Relaxed surfaces of Na2TeO3 (P21/c)

Miller indices refer to the conventional cell with roughly a = 4.9 Å, b = 10.6 Å, c = 6.9 Å, beta = 91.6°. A slab's termination, or an adsorbate's site, needn't be the most stable one. Unless it was free, the lattice is the bulk crystal's, which may come from another functional.

A (011) slab (16 Na, 24 O and 8 Te atoms), relaxed in r2SCAN:
48
Lattice="4.9363 0 0 -0.231 12.3076 0 0 0 25.5686" pbc="T T F"
O 0.745 10.035 7.521
Te 3.827 9.971 7.518
O 3.505 11.745 8.026
Na 1.155 12.198 8.165
Te 3.896 2.388 8.437
O 0.826 2.212 8.475
O 3.759 4.244 8.74
Na 1.319 4.457 8.798
Na 3.711 6.689 9.13
O 3.603 9.114 9.192
Na 1.222 9.058 9.535
O 1.314 6.627 9.555
O 3.598 1.855 10.218
Na 3.526 11.743 10.292
O 1.09 11.638 10.568
Na 1.241 1.812 10.789
Na 3.656 4.042 11.236
O 1.213 4.347 11.277
Te 1.109 6.23 11.387
O 4.17 6.397 11.409
Na 3.596 8.668 11.86
O 1.195 9.127 11.953
Te 0.98 10.966 12.313
O 4.041 10.913 12.479
O 0.664 1.395 13.09
Te 3.725 1.342 13.255
O 3.511 3.181 13.616
Na 1.11 3.64 13.708
O 0.535 5.91 14.159
Te 3.596 6.078 14.181
O 3.493 7.961 14.292
Na 1.049 8.265 14.333
Na 3.465 10.495 14.78
O 3.615 0.67 15
Na 1.18 0.565 15.277
O 1.108 10.453 15.351
Na 3.483 3.249 16.034
O 3.391 5.681 16.013
O 1.102 3.194 16.376
Na 0.994 5.618 16.439
Na 3.386 7.851 16.77
O 0.947 8.064 16.829
Te 0.809 9.919 17.131
O 3.88 10.096 17.094
Na 3.55 0.109 17.404
O 1.2 0.562 17.543
O 3.96 2.272 18.048
Te 0.878 2.337 18.051

A (100) slab (24 Na, 36 O and 12 Te atoms), relaxed in r2SCAN:
72
Lattice="6.8437 0 0 0 10.2321 0 0 0 27.3725" pbc="T T F"
Te 4.674 5.9 7.521
O 5.944 7.285 7.48
O 2.522 8.063 7.48
Te 1.253 9.448 7.521
O 2.373 0.72 7.602
O 5.795 4.396 7.602
Na 1.08 6.069 7.57
Na 4.502 9.279 7.57
Na 4.022 2.464 7.698
Na 0.6 2.652 7.698
O 5.818 0.966 8.045
O 2.396 4.15 8.045
O 4.347 6.056 9.372
O 0.925 9.292 9.372
Te 5.673 0.823 9.919
Te 2.251 4.293 9.919
Na 6.14 7.618 9.924
Na 2.718 7.731 9.924
Na 2.4 0.888 10.036
Na 5.821 4.228 10.036
O 1.099 5.782 10.002
O 4.521 9.566 10.002
O 4.373 2.189 10.105
O 0.952 2.927 10.105
O 5.726 7.325 12.334
O 2.305 8.023 12.334
Na 0.845 6.004 12.426
Na 4.267 9.344 12.426
O 2.165 0.646 12.45
Na 3.948 2.52 12.48
Na 0.527 2.596 12.48
O 5.587 4.47 12.45
Te 4.434 5.959 12.506
Te 1.012 9.389 12.506
O 5.68 0.979 12.999
O 2.258 4.137 12.999
O 4.252 6.095 14.373
O 0.831 9.253 14.373
Te 5.498 0.843 14.866
Na 2.244 0.888 14.947
Na 5.666 4.228 14.947
Te 2.076 4.273 14.866
O 0.923 5.762 14.922
Na 5.984 7.636 14.893
Na 2.562 7.712 14.893
O 4.345 9.586 14.922
O 4.206 2.209 15.038
O 0.784 2.907 15.038
Na 0.689 6.004 17.336
O 5.559 7.305 17.268
O 2.137 8.043 17.268
Na 4.111 9.344 17.336
O 1.99 0.666 17.37
Na 3.792 2.501 17.449
Na 0.37 2.615 17.449
O 5.412 4.45 17.37
Te 4.259 5.939 17.454
Te 0.837 9.409 17.454
O 5.585 0.94 18
O 2.163 4.176 18
O 4.114 6.082 19.328
O 0.693 9.266 19.328
Na 5.91 7.58 19.675
Na 2.488 7.768 19.675
Na 2.009 0.953 19.803
Na 5.431 4.163 19.803
O 0.715 5.836 19.771
O 4.137 9.512 19.771
Te 5.258 0.784 19.851
O 3.989 2.169 19.893
O 0.567 2.947 19.893
Te 1.836 4.332 19.851
